Relaxed structures from a DFT study of these cases:
- tricarbonyl(trimethylenemethane)ruthenium adsorbed on a full inhibitor layer of pentanenitrile (bound by BuCN → C5H8N* + ½ H2; 2.5 per nm²) on bare Ru(0001)
- the reaction Ru(tmm)(CO)3 → Ru(tmm)(CO)2* + CO* (Ru(tmm)(CO)3 = tricarbonyl(trimethylenemethane)ruthenium) at a full inhibitor layer of pentanenitrile (bound by BuCN → C5H8N* + ½ H2; 2.5 per nm²) on bare Ru(0001)
- the reaction Ru(tmm)(CO)3 → C7H5O3Ru* + H* (by C-H scission; Ru(tmm)(CO)3 = tricarbonyl(trimethylenemethane)ruthenium) at a full inhibitor layer of pentanenitrile (bound by BuCN → C5H8N* + ½ H2; 2.5 per nm²) on bare Ru(0001)
- tricarbonyl(trimethylenemethane)ruthenium adsorbed on a full inhibitor layer of pentanenitrile (bound by BuCN → C5H8N* + ½ H2; 2.5 per nm²), less one molecule per cell, on bare Ru(0001)
- the reaction Ru(tmm)(CO)3 → Ru(tmm)(CO)2* + CO* (Ru(tmm)(CO)3 = tricarbonyl(trimethylenemethane)ruthenium) at a full inhibitor layer of pentanenitrile (bound by BuCN → C5H8N* + ½ H2; 2.5 per nm²), less one molecule per cell, on bare Ru(0001)
- the reaction Ru(tmm)(CO)3 → C7H5O3Ru* + H* (by C-H scission; Ru(tmm)(CO)3 = tricarbonyl(trimethylenemethane)ruthenium) at a full inhibitor layer of pentanenitrile (bound by BuCN → C5H8N* + ½ H2; 2.5 per nm²), less one molecule per cell, on bare Ru(0001)

They can include metastable forms and reference structures, such as a clean host or a free molecule. Learned potentials proposed many of the starting structures, and made any amorphous part.

A slab (C27H38N4O3Ru101), relaxed in r2SCAN+rVV10 with the first 50 atoms held:
173
Lattice="13.485 0 0 -6.7425 11.6784 0 0 0 27.5" pbc="T T F"
Ru 0 1.557 6
Ru 2.697 1.557 6
Ru 5.394 1.557 6
Ru 8.091 1.557 6
Ru 10.788 1.557 6
Ru -1.349 3.893 6
Ru 1.348 3.893 6
Ru 4.045 3.893 6
Ru 6.742 3.893 6
Ru 9.439 3.893 6
Ru -2.697 6.229 6
Ru 0 6.229 6
Ru 2.697 6.229 6
Ru 5.394 6.229 6
Ru 8.091 6.229 6
Ru -4.046 8.564 6
Ru -1.349 8.564 6
Ru 1.348 8.564 6
Ru 4.045 8.564 6
Ru 6.742 8.564 6
Ru -5.394 10.9 6
Ru -2.697 10.9 6
Ru 0 10.9 6
Ru 2.697 10.9 6
Ru 5.394 10.9 6
Ru 1.348 0.779 8.126
Ru 4.045 0.779 8.126
Ru 6.742 0.779 8.126
Ru 9.439 0.779 8.126
Ru 12.136 0.779 8.126
Ru 0 3.114 8.126
Ru 2.697 3.114 8.126
Ru 5.394 3.114 8.126
Ru 8.091 3.114 8.126
Ru 10.788 3.114 8.126
Ru -1.349 5.45 8.126
Ru 1.348 5.45 8.126
Ru 4.045 5.45 8.126
Ru 6.742 5.45 8.126
Ru 9.439 5.45 8.126
Ru -2.697 7.786 8.126
Ru 0 7.786 8.126
Ru 2.697 7.786 8.126
Ru 5.394 7.786 8.126
Ru 8.091 7.786 8.126
Ru -4.046 10.121 8.126
Ru -1.349 10.121 8.126
Ru 1.348 10.121 8.126
Ru 4.045 10.121 8.126
Ru 6.742 10.121 8.126
Ru -0.003 1.554 10.245
Ru 5.372 1.564 10.243
Ru 8.088 1.556 10.21
Ru 10.795 1.556 10.24
Ru 1.371 3.891 10.242
Ru 4.037 3.894 10.24
Ru 9.432 3.867 10.231
Ru -2.689 6.217 10.238
Ru -0.025 6.248 10.233
Ru 2.706 6.227 10.214
Ru 5.408 6.209 10.236
Ru 8.082 6.225 10.249
Ru 1.335 8.568 10.242
Ru 4.051 8.567 10.236
Ru 6.752 8.575 10.223
Ru 5.406 10.895 10.241
Ru 2.69 1.579 10.262
Ru -1.338 3.919 10.273
Ru 6.758 3.898 10.256
Ru -4.049 8.573 10.262
Ru -1.331 8.578 10.269
Ru -5.402 10.899 10.25
Ru -2.689 10.899 10.258
Ru -0.018 10.904 10.254
Ru 2.705 10.903 10.275
Ru 1.321 0.782 12.278
Ru 4.041 0.779 12.297
Ru 6.686 0.76 12.318
Ru 12.111 0.792 12.282
Ru -0.01 3.093 12.293
Ru 5.373 3.149 12.294
Ru 8.116 3.116 12.337
Ru 10.852 3.091 12.287
Ru 1.358 5.419 12.303
Ru 9.382 5.376 12.303
Ru 4.027 5.47 12.311
Ru 5.433 7.784 12.31
Ru -2.717 7.901 12.346
Ru -4.044 10.129 12.294
Ru 4.078 10.116 12.32
Ru 1.332 10.161 12.333
Ru 9.542 0.723 12.368
Ru 2.698 3.089 12.383
Ru 6.771 5.392 12.384
Ru 2.736 7.844 12.357
Ru 8.128 7.76 12.36
Ru 0.059 7.854 12.351
Ru -1.338 10.09 12.44
Ru 6.747 10.108 12.38
Ru -1.387 5.423 12.469
N 8.126 1.499 13.629
N 0.04 6.314 13.73
N -2.944 6.38 13.657
N 4.01 6.959 13.788
C 7.991 0.19 13.904
C 9.309 6.863 13.899
C 4.16 8.258 13.947
C 0.767 5.321 14.158
H 5.117 3.738 14.305
H 3.371 0.767 14.429
C 2.434 2.755 14.531
H 1.408 2.353 14.593
C 6.696 5.253 14.553
C 6.624 10.025 14.559
C -1.207 10.183 14.639
H 4.668 11.012 14.684
H 6.034 6.096 14.785
H 6.947 9.004 14.79
H 0.762 9.232 14.788
H -4.832 10.749 14.847
H -1.535 11.217 14.809
H 0.686 0.346 14.869
H 6.683 3.11 14.927
H 10.244 2.947 15.026
C 6.002 3.964 14.952
H -3.197 9.331 14.96
C 3.367 1.675 15.07
H 4.397 2.013 15.172
H 8.674 4.601 15.152
H 3.284 4.671 15.157
H -1.87 8.204 15.238
C 5.239 10.213 15.188
C -5.852 10.985 15.162
C 8.681 6.749 15.263
C 4.396 8.942 15.265
C -2.177 9.246 15.344
C 0.186 10.037 15.27
C 1.008 11.322 15.279
H -0.912 2.455 15.412
C 2.469 3.998 15.433
C 7.965 5.401 15.387
H 7.965 7.558 15.425
C 1.17 4.803 15.48
H 3.42 9.163 15.713
H 1.978 11.156 15.764
H 7.226 0.414 15.861
H 0.362 4.185 15.887
H 4.892 8.211 15.916
C 9.998 2.465 15.968
H 5.561 4.014 15.96
H 9.464 6.839 16.021
H 3.04 1.309 16.056
H 8.944 2.291 16.146
H 1.268 5.663 16.155
H 5.363 10.568 16.222
H 0.064 9.719 16.316
H -5.87 10.956 16.264
C 12.319 2.004 16.367
H 7.695 5.268 16.448
H -2.21 9.469 16.422
H 2.671 3.672 16.465
C 10.963 1.593 16.558
O -1.599 6.042 16.593
H -0.375 1.46 16.87
C -1.909 5.017 16.998
Ru 11.099 3.315 17.722
C 10.641 1.118 17.866
H 9.605 0.907 18.106
H 11.383 0.552 18.416
C 9.55 3.933 18.656
C -1.153 3.383 19.184
O 8.593 4.273 19.184
O -0.401 3.383 20.047

A slab (C27H38N4O3Ru101), relaxed in r2SCAN+rVV10 with the first 50 atoms held:
173
Lattice="13.485 0 0 -6.7425 11.6784 0 0 0 27.5" pbc="T T F"
Ru 0 1.557 6
Ru 2.697 1.557 6
Ru 5.394 1.557 6
Ru 8.091 1.557 6
Ru 10.788 1.557 6
Ru -1.349 3.893 6
Ru 1.348 3.893 6
Ru 4.045 3.893 6
Ru 6.742 3.893 6
Ru 9.439 3.893 6
Ru -2.697 6.229 6
Ru 0 6.229 6
Ru 2.697 6.229 6
Ru 5.394 6.229 6
Ru 8.091 6.229 6
Ru -4.046 8.564 6
Ru -1.349 8.564 6
Ru 1.348 8.564 6
Ru 4.045 8.564 6
Ru 6.742 8.564 6
Ru -5.394 10.9 6
Ru -2.697 10.9 6
Ru 0 10.9 6
Ru 2.697 10.9 6
Ru 5.394 10.9 6
Ru 1.348 0.779 8.126
Ru 4.045 0.779 8.126
Ru 6.742 0.779 8.126
Ru 9.439 0.779 8.126
Ru 12.136 0.779 8.126
Ru 0 3.114 8.126
Ru 2.697 3.114 8.126
Ru 5.394 3.114 8.126
Ru 8.091 3.114 8.126
Ru 10.788 3.114 8.126
Ru -1.349 5.45 8.126
Ru 1.348 5.45 8.126
Ru 4.045 5.45 8.126
Ru 6.742 5.45 8.126
Ru 9.439 5.45 8.126
Ru -2.697 7.786 8.126
Ru 0 7.786 8.126
Ru 2.697 7.786 8.126
Ru 5.394 7.786 8.126
Ru 8.091 7.786 8.126
Ru -4.046 10.121 8.126
Ru -1.349 10.121 8.126
Ru 1.348 10.121 8.126
Ru 4.045 10.121 8.126
Ru 6.742 10.121 8.126
Ru -0.005 1.559 10.241
Ru 5.379 1.563 10.242
Ru 8.088 1.558 10.214
Ru 10.796 1.554 10.233
Ru 1.372 3.894 10.232
Ru 4.045 3.887 10.218
Ru 9.431 3.871 10.231
Ru -2.696 6.224 10.222
Ru -0.013 6.239 10.233
Ru 2.717 6.223 10.211
Ru 5.406 6.208 10.237
Ru 8.079 6.226 10.25
Ru 1.341 8.567 10.249
Ru 4.049 8.568 10.24
Ru 6.747 8.578 10.233
Ru 5.41 10.899 10.243
Ru 2.689 1.582 10.258
Ru -1.34 3.925 10.279
Ru 6.756 3.897 10.258
Ru -4.048 8.576 10.265
Ru -1.327 8.571 10.274
Ru -5.403 10.902 10.261
Ru -2.689 10.897 10.256
Ru -0.016 10.904 10.253
Ru 2.702 10.903 10.277
Ru 1.331 0.798 12.285
Ru 4.045 0.774 12.293
Ru 6.703 0.764 12.327
Ru 12.11 0.8 12.278
Ru -0.026 3.147 12.312
Ru 5.364 3.144 12.288
Ru 8.111 3.124 12.345
Ru 10.83 3.07 12.285
Ru 1.367 5.428 12.301
Ru 4.002 5.43 12.311
Ru 9.384 5.386 12.301
Ru 0.057 7.803 12.346
Ru 5.41 7.785 12.313
Ru -2.713 7.904 12.347
Ru -4.05 10.129 12.298
Ru 1.336 10.14 12.322
Ru 4.081 10.136 12.309
Ru 9.521 0.732 12.376
Ru 2.697 3.07 12.364
Ru 6.77 5.39 12.389
Ru 2.741 7.841 12.361
Ru 8.13 7.765 12.362
Ru -1.335 10.091 12.428
Ru 6.735 10.109 12.4
Ru -1.393 5.403 12.495
N 8.128 1.539 13.672
N 0.073 6.208 13.729
N -2.949 6.397 13.654
N 3.992 6.823 13.79
C 8.006 0.232 13.923
C 9.306 6.879 13.901
C 0.217 4.901 13.959
C 4.113 8.106 13.982
H 3.556 0.707 14.403
H 1.334 1.891 14.378
C 2.269 2.498 14.409
H 5.065 3.826 14.365
C 6.699 5.273 14.566
C 6.509 9.978 14.578
C -1.173 10.174 14.623
H 4.48 10.841 14.562
H 0.813 9.234 14.677
H 6.066 6.141 14.781
H 6.841 8.955 14.785
H -1.474 11.213 14.805
H -5.01 10.858 14.948
C 3.335 1.6 15.03
H 6.606 3.135 14.971
C 5.962 4.018 15
H -3.175 9.37 14.985
H 8.689 4.62 15.142
C 5.089 10.117 15.142
H 0.384 0.294 15.176
H 4.273 2.119 15.219
H 2.676 4.5 15.168
H -1.871 8.208 15.241
C 0.235 10.006 15.213
H 10.456 2.639 15.27
C 1.964 3.686 15.338
C 0.536 4.245 15.273
C 8.681 6.769 15.264
C 4.318 8.813 15.283
C -2.149 9.26 15.349
C -6.041 10.933 15.304
C 1.045 11.298 15.272
C 7.975 5.417 15.391
H 7.955 7.571 15.42
H -0.179 3.435 15.451
H 11.652 1.318 15.707
H 3.334 8.998 15.73
H 2.023 11.111 15.732
H 7.275 0.359 15.902
H 2.989 1.171 15.983
C 10.832 1.952 16.023
H 5.552 4.103 16.02
H 9.463 6.87 16.02
H 4.856 8.128 15.951
H 0.396 4.987 16.066
H 5.147 10.563 16.144
H 0.145 9.626 16.241
H 2.116 3.35 16.374
H -2.155 9.487 16.426
H -6.035 10.729 16.388
H 7.714 5.281 16.454
H 8.563 3.137 16.763
C 9.942 1.489 17.042
O -2.134 5.776 17.086
C 8.98 2.449 17.486
C -2.236 4.697 17.457
H 11.364 0.054 17.845
Ru 11.116 2.883 18.045
C 10.545 0.719 18.087
O 0.624 2.311 18.243
C -0.491 2.566 18.183
H 8.352 2.203 18.334
H 9.942 0.44 18.942
C 10.799 3.266 19.894
O 10.572 3.466 20.997

A slab (C20H32N4Ru100), relaxed in r2SCAN+rVV10 with the first 50 atoms held:
156
Lattice="13.485 0 0 -6.7425 11.6784 0 0 0 25" pbc="T T F"
Ru 0 1.557 6
Ru 2.697 1.557 6
Ru 5.394 1.557 6
Ru 8.091 1.557 6
Ru 10.788 1.557 6
Ru -1.349 3.893 6
Ru 1.348 3.893 6
Ru 4.045 3.893 6
Ru 6.742 3.893 6
Ru 9.439 3.893 6
Ru -2.697 6.229 6
Ru 0 6.229 6
Ru 2.697 6.229 6
Ru 5.394 6.229 6
Ru 8.091 6.229 6
Ru -4.046 8.564 6
Ru -1.349 8.564 6
Ru 1.348 8.564 6
Ru 4.045 8.564 6
Ru 6.742 8.564 6
Ru -5.394 10.9 6
Ru -2.697 10.9 6
Ru 0 10.9 6
Ru 2.697 10.9 6
Ru 5.394 10.9 6
Ru 1.348 0.779 8.126
Ru 4.045 0.779 8.126
Ru 6.742 0.779 8.126
Ru 9.439 0.779 8.126
Ru 12.136 0.779 8.126
Ru 0 3.114 8.126
Ru 2.697 3.114 8.126
Ru 5.394 3.114 8.126
Ru 8.091 3.114 8.126
Ru 10.788 3.114 8.126
Ru -1.349 5.45 8.126
Ru 1.348 5.45 8.126
Ru 4.045 5.45 8.126
Ru 6.742 5.45 8.126
Ru 9.439 5.45 8.126
Ru -2.697 7.786 8.126
Ru 0 7.786 8.126
Ru 2.697 7.786 8.126
Ru 5.394 7.786 8.126
Ru 8.091 7.786 8.126
Ru -4.046 10.121 8.126
Ru -1.349 10.121 8.126
Ru 1.348 10.121 8.126
Ru 4.045 10.121 8.126
Ru 6.742 10.121 8.126
Ru -0.004 1.557 10.24
Ru 5.378 1.562 10.242
Ru 8.088 1.558 10.213
Ru 10.797 1.553 10.233
Ru 1.372 3.895 10.233
Ru 4.042 3.891 10.221
Ru 9.432 3.87 10.227
Ru -2.696 6.227 10.218
Ru -0.012 6.24 10.234
Ru 2.717 6.223 10.213
Ru 5.405 6.209 10.237
Ru 1.339 8.568 10.249
Ru 4.05 8.568 10.242
Ru 6.75 8.578 10.234
Ru 5.411 10.899 10.244
Ru 2.69 1.582 10.258
Ru -1.342 3.925 10.278
Ru 6.756 3.898 10.255
Ru 8.078 6.226 10.25
Ru -4.049 8.574 10.266
Ru -1.326 8.57 10.277
Ru -5.403 10.902 10.261
Ru -2.689 10.896 10.257
Ru -0.015 10.905 10.254
Ru 2.702 10.902 10.276
Ru 1.334 0.8 12.287
Ru 4.047 0.772 12.291
Ru 6.702 0.762 12.324
Ru 12.112 0.801 12.279
Ru -0.029 3.149 12.307
Ru 5.362 3.144 12.29
Ru 8.111 3.122 12.339
Ru 10.829 3.07 12.283
Ru 1.369 5.43 12.309
Ru 4 5.436 12.311
Ru 9.388 5.386 12.294
Ru 0.059 7.803 12.348
Ru 5.416 7.785 12.317
Ru -2.712 7.907 12.348
Ru -4.05 10.125 12.299
Ru 1.336 10.145 12.325
Ru 4.082 10.134 12.312
Ru 9.529 0.731 12.373
Ru 2.693 3.071 12.365
Ru 6.767 5.387 12.383
Ru 2.738 7.842 12.362
Ru 8.13 7.757 12.371
Ru -1.331 10.091 12.434
Ru 6.739 10.107 12.402
Ru -1.395 5.404 12.491
N -2.944 6.403 13.643
N 8.135 1.536 13.658
N 0.077 6.193 13.736
N 4.001 6.845 13.79
C 8.005 0.23 13.918
C 0.187 4.877 13.946
C 9.292 6.83 13.912
C 4.116 8.131 13.977
H 1.323 1.839 14.347
H 5.011 3.826 14.308
H 3.567 0.706 14.402
C 2.244 2.47 14.401
C 6.682 5.235 14.551
C 6.524 9.962 14.582
C -1.167 10.173 14.632
H 4.517 10.869 14.571
H 0.822 9.245 14.715
H 6.07 6.116 14.781
H 6.835 8.93 14.782
H -1.483 11.207 14.815
H 6.539 3.097 14.926
H -4.978 10.813 14.928
C 3.319 1.59 15.031
C 5.911 3.991 14.952
H -3.159 9.336 14.982
H 8.651 4.514 15.121
H 0.428 0.257 15.207
H 4.243 2.126 15.237
H 2.609 4.453 15.223
H -1.837 8.198 15.244
C 0.238 10.023 15.235
C 5.107 10.132 15.152
C 1.894 3.633 15.349
C 0.466 4.189 15.254
C 8.695 6.667 15.284
C 4.315 8.838 15.282
C -6.001 10.892 15.307
C 1.042 11.32 15.278
H -0.25 3.371 15.385
C 7.959 5.326 15.381
C -2.134 9.245 15.353
H 7.994 7.48 15.493
H 3.328 9.034 15.715
H 2.019 11.15 15.746
H 7.259 0.388 15.887
H 2.969 1.146 15.975
H 5.482 4.069 15.964
H 9.499 6.716 16.026
H 4.835 8.146 15.956
H 0.298 4.909 16.062
H 5.173 10.577 16.156
H 0.142 9.662 16.27
H 2.015 3.271 16.382
H 7.692 5.174 16.439
H -2.151 9.474 16.43
H -5.975 10.664 16.385

A slab (C20H32N4Ru100), relaxed in r2SCAN+rVV10 with the first 50 atoms held:
156
Lattice="13.485 0 0 -6.7425 11.6784 0 0 0 25" pbc="T T F"
Ru 0 1.557 6
Ru 2.697 1.557 6
Ru 5.394 1.557 6
Ru 8.091 1.557 6
Ru 10.788 1.557 6
Ru -1.349 3.893 6
Ru 1.348 3.893 6
Ru 4.045 3.893 6
Ru 6.742 3.893 6
Ru 9.439 3.893 6
Ru -2.697 6.229 6
Ru 0 6.229 6
Ru 2.697 6.229 6
Ru 5.394 6.229 6
Ru 8.091 6.229 6
Ru -4.046 8.564 6
Ru -1.349 8.564 6
Ru 1.348 8.564 6
Ru 4.045 8.564 6
Ru 6.742 8.564 6
Ru -5.394 10.9 6
Ru -2.697 10.9 6
Ru 0 10.9 6
Ru 2.697 10.9 6
Ru 5.394 10.9 6
Ru 1.348 0.779 8.126
Ru 4.045 0.779 8.126
Ru 6.742 0.779 8.126
Ru 9.439 0.779 8.126
Ru 12.136 0.779 8.126
Ru 0 3.114 8.126
Ru 2.697 3.114 8.126
Ru 5.394 3.114 8.126
Ru 8.091 3.114 8.126
Ru 10.788 3.114 8.126
Ru -1.349 5.45 8.126
Ru 1.348 5.45 8.126
Ru 4.045 5.45 8.126
Ru 6.742 5.45 8.126
Ru 9.439 5.45 8.126
Ru -2.697 7.786 8.126
Ru 0 7.786 8.126
Ru 2.697 7.786 8.126
Ru 5.394 7.786 8.126
Ru 8.091 7.786 8.126
Ru -4.046 10.121 8.126
Ru -1.349 10.121 8.126
Ru 1.348 10.121 8.126
Ru 4.045 10.121 8.126
Ru 6.742 10.121 8.126
Ru 10.784 1.542 10.25
Ru 5.391 1.561 10.229
Ru 8.102 1.561 10.24
Ru 4.039 3.904 10.245
Ru 6.755 3.893 10.23
Ru 9.438 3.874 10.22
Ru -2.697 6.219 10.214
Ru -1.352 8.571 10.223
Ru 1.351 8.57 10.212
Ru 4.05 8.564 10.239
Ru 6.746 8.568 10.24
Ru 2.681 10.902 10.229
Ru 5.416 10.886 10.244
Ru -0.005 1.568 10.253
Ru 2.707 1.562 10.269
Ru -1.336 3.9 10.256
Ru 1.342 3.913 10.251
Ru -0.004 6.219 10.252
Ru 2.68 6.245 10.285
Ru 5.418 6.223 10.251
Ru 8.089 6.208 10.256
Ru -4.04 8.566 10.262
Ru -5.407 10.89 10.26
Ru -2.674 10.912 10.258
Ru 0.002 10.886 10.253
Ru 6.794 0.732 12.344
Ru 1.339 0.777 12.288
Ru 4.074 0.782 12.307
Ru 9.484 0.752 12.294
Ru 12.103 0.789 12.287
Ru -0.059 3.137 12.288
Ru 2.682 3.117 12.294
Ru 5.376 3.138 12.349
Ru 10.784 3.058 12.278
Ru 4.103 5.412 12.28
Ru 9.374 5.373 12.32
Ru 0.012 7.773 12.297
Ru 5.363 7.763 12.318
Ru 8.16 7.756 12.335
Ru -2.694 7.869 12.337
Ru -4.025 10.133 12.277
Ru 4.067 10.162 12.34
Ru 8.115 3.119 12.36
Ru -1.338 5.41 12.352
Ru 6.751 5.498 12.403
Ru -1.394 10.121 12.398
Ru 1.351 10.206 12.353
Ru 6.793 10.159 12.408
Ru 1.348 5.377 12.483
Ru 2.724 7.719 12.463
N -2.733 6.243 13.608
N 1.276 8.735 13.681
N 6.798 2.35 13.776
C 5.654 1.679 13.855
C -3.905 6.839 13.891
C 1.165 7.465 14.007
N 4.107 7.836 13.979
C 4.471 9.099 14.034
H 2.399 2.525 14.111
H 0.942 0.996 14.26
C 1.511 4.577 14.536
C 7.077 10.594 14.537
H -4.417 11.514 14.536
H 4.628 5.303 14.615
C 6.714 5.909 14.561
H 6.475 6.981 14.625
C -1.786 10.252 14.587
H -2.883 10.36 14.635
H 0.463 4.288 14.712
H 11.977 0.034 14.794
C 1.288 0.058 14.787
C 2.403 3.387 14.841
H -1.69 8.06 14.845
H 7.512 9.663 14.926
H 3.436 3.674 15.022
H 3.972 1.125 15.067
C 5.065 1.129 15.121
H 5.756 4.082 15.231
H 8.455 4.732 15.164
C 5.556 5.154 15.183
C 9.001 6.822 15.277
C 5.779 10.88 15.273
H -0.08 11.376 15.301
C 7.976 5.69 15.396
H 2.944 5.925 15.415
C 1.073 6.916 15.395
C -1.434 8.985 15.357
C 4.89 9.667 15.361
C -1.172 11.397 15.401
C 1.892 5.662 15.533
H 8.512 7.777 15.496
H 0.018 6.701 15.594
H -0.363 8.971 15.554
H 2.047 2.854 15.736
H 1.282 0.403 15.834
H 5.341 1.804 15.94
H 5.389 8.869 15.928
H 3.96 9.899 15.893
H -3.671 6.685 15.997
H 1.401 7.684 16.103
H 5.348 5.513 16.203
H -1.941 8.986 16.333
H 6.009 11.22 16.295
H 7.676 5.637 16.454
H -1.384 11.19 16.462
H 1.775 5.266 16.554

A slab (C27H38N4O3Ru101), relaxed in r2SCAN+rVV10 with the first 50 atoms held:
173
Lattice="13.485 0 0 -6.7425 11.6784 0 0 0 27.5" pbc="T T F"
Ru 0 1.557 6
Ru 2.697 1.557 6
Ru 5.394 1.557 6
Ru 8.091 1.557 6
Ru 10.788 1.557 6
Ru -1.349 3.893 6
Ru 1.348 3.893 6
Ru 4.045 3.893 6
Ru 6.742 3.893 6
Ru 9.439 3.893 6
Ru -2.697 6.229 6
Ru 0 6.229 6
Ru 2.697 6.229 6
Ru 5.394 6.229 6
Ru 8.091 6.229 6
Ru -4.046 8.564 6
Ru -1.349 8.564 6
Ru 1.348 8.564 6
Ru 4.045 8.564 6
Ru 6.742 8.564 6
Ru -5.394 10.9 6
Ru -2.697 10.9 6
Ru 0 10.9 6
Ru 2.697 10.9 6
Ru 5.394 10.9 6
Ru 1.348 0.779 8.126
Ru 4.045 0.779 8.126
Ru 6.742 0.779 8.126
Ru 9.439 0.779 8.126
Ru 12.136 0.779 8.126
Ru 0 3.114 8.126
Ru 2.697 3.114 8.126
Ru 5.394 3.114 8.126
Ru 8.091 3.114 8.126
Ru 10.788 3.114 8.126
Ru -1.349 5.45 8.126
Ru 1.348 5.45 8.126
Ru 4.045 5.45 8.126
Ru 6.742 5.45 8.126
Ru 9.439 5.45 8.126
Ru -2.697 7.786 8.126
Ru 0 7.786 8.126
Ru 2.697 7.786 8.126
Ru 5.394 7.786 8.126
Ru 8.091 7.786 8.126
Ru -4.046 10.121 8.126
Ru -1.349 10.121 8.126
Ru 1.348 10.121 8.126
Ru 4.045 10.121 8.126
Ru 6.742 10.121 8.126
Ru 10.776 1.537 10.249
Ru -0.003 1.551 10.25
Ru 8.114 1.55 10.224
Ru 1.365 3.874 10.243
Ru 9.445 3.86 10.234
Ru -2.686 6.231 10.216
Ru -0.022 6.246 10.219
Ru 2.687 6.216 10.223
Ru 5.423 6.208 10.222
Ru 1.339 8.593 10.216
Ru 4.054 8.578 10.22
Ru 6.767 8.582 10.214
Ru -5.402 10.905 10.244
Ru -0.004 10.91 10.249
Ru 5.388 10.892 10.232
Ru 5.376 1.547 10.256
Ru 2.703 1.57 10.27
Ru -1.343 3.906 10.272
Ru 4.038 3.896 10.259
Ru 6.766 3.89 10.25
Ru 8.086 6.224 10.254
Ru -4.05 8.551 10.256
Ru -1.332 8.59 10.26
Ru -2.667 10.903 10.27
Ru 2.718 10.923 10.267
Ru 5.415 7.766 12.248
Ru 1.355 0.79 12.301
Ru 4.044 0.79 12.31
Ru 0.002 3.119 12.279
Ru 5.386 3.134 12.294
Ru 8.119 3.129 12.323
Ru 1.35 5.412 12.298
Ru 9.382 5.391 12.267
Ru 4.047 5.477 12.278
Ru 2.725 7.734 12.262
Ru -2.696 7.915 12.319
Ru 0.07 7.874 12.344
Ru -4.025 10.137 12.282
Ru 1.312 10.07 12.326
Ru 6.827 10.057 12.337
Ru 12.148 0.731 12.382
Ru 6.703 0.762 12.358
Ru 2.726 3.13 12.39
Ru 10.844 3.105 12.352
Ru 6.756 5.387 12.365
Ru -1.369 5.457 12.382
Ru 8.106 7.748 12.464
Ru 4.125 10.006 12.487
Ru -1.303 10.089 12.499
Ru 9.547 0.751 12.592
N -2.887 6.393 13.563
N 8.072 1.633 13.73
N 0.062 6.354 13.712
N 3.901 7.364 13.799
C 2.789 10.715 13.789
C 9.32 6.687 13.91
C 4.534 8.513 14.02
C -0.415 1.029 14.095
C 7.13 0.889 14.239
H 5.065 3.705 14.24
C 1.027 5.634 14.189
H 7.532 8.269 14.237
H -3.84 9.963 14.187
C 7.445 9.405 14.288
O 0.734 0.905 14.483
C 6.642 5.24 14.532
H 3.181 1.027 14.602
C 2.565 3.128 14.587
H 10.291 4.375 14.607
H 1.495 2.909 14.662
H -1.385 4.399 14.734
Ru 11.275 1.489 14.837
H 6.009 6.099 14.774
C -4.748 9.96 14.844
C -1.439 10.133 14.756
H 6.614 3.127 14.948
C 11.184 3.842 14.88
C 5.922 3.965 14.913
H -2.651 8.305 14.868
O 2.484 10.458 14.926
H -2.272 10.833 14.887
H 3.598 5.032 15.013
H 8.483 4.371 15.11
C 3.305 1.943 15.2
H -4.883 10.976 15.202
H 4.372 2.124 15.297
C 8.828 6.464 15.319
H -0.965 8.086 15.285
H 6.077 10.66 15.305
C 2.791 4.41 15.406
C 7.904 5.254 15.382
C 5.187 8.707 15.354
C -1.807 8.779 15.351
C 6.386 9.621 15.37
C 1.558 5.303 15.515
H 0.586 10.003 15.465
C 6.842 0.408 15.59
C -0.294 10.615 15.635
H 8.303 7.343 15.699
H 5.465 7.709 15.714
H -4.386 9.349 15.68
H 5.437 4.031 15.898
C 11.124 0.083 16.042
H 6.005 1.011 15.97
H 8.979 2.745 15.951
H 1.795 6.245 16.027
H 9.692 6.297 15.972
H 4.425 9.075 16.045
C 11.112 3.102 16.113
H 0.76 4.825 16.101
H 7.706 0.592 16.236
H 2.918 1.705 16.204
H -0.216 2.877 16.22
C 9.906 2.409 16.392
H 3.089 4.134 16.427
H 7.617 5.114 16.438
H -2.063 8.888 16.417
H 6.866 9.52 16.356
C -1.169 2.46 16.523
H -0.592 10.427 16.677
O 4.287 11.151 17.019
H 9.827 1.826 17.301
H 12.326 1.87 17.431
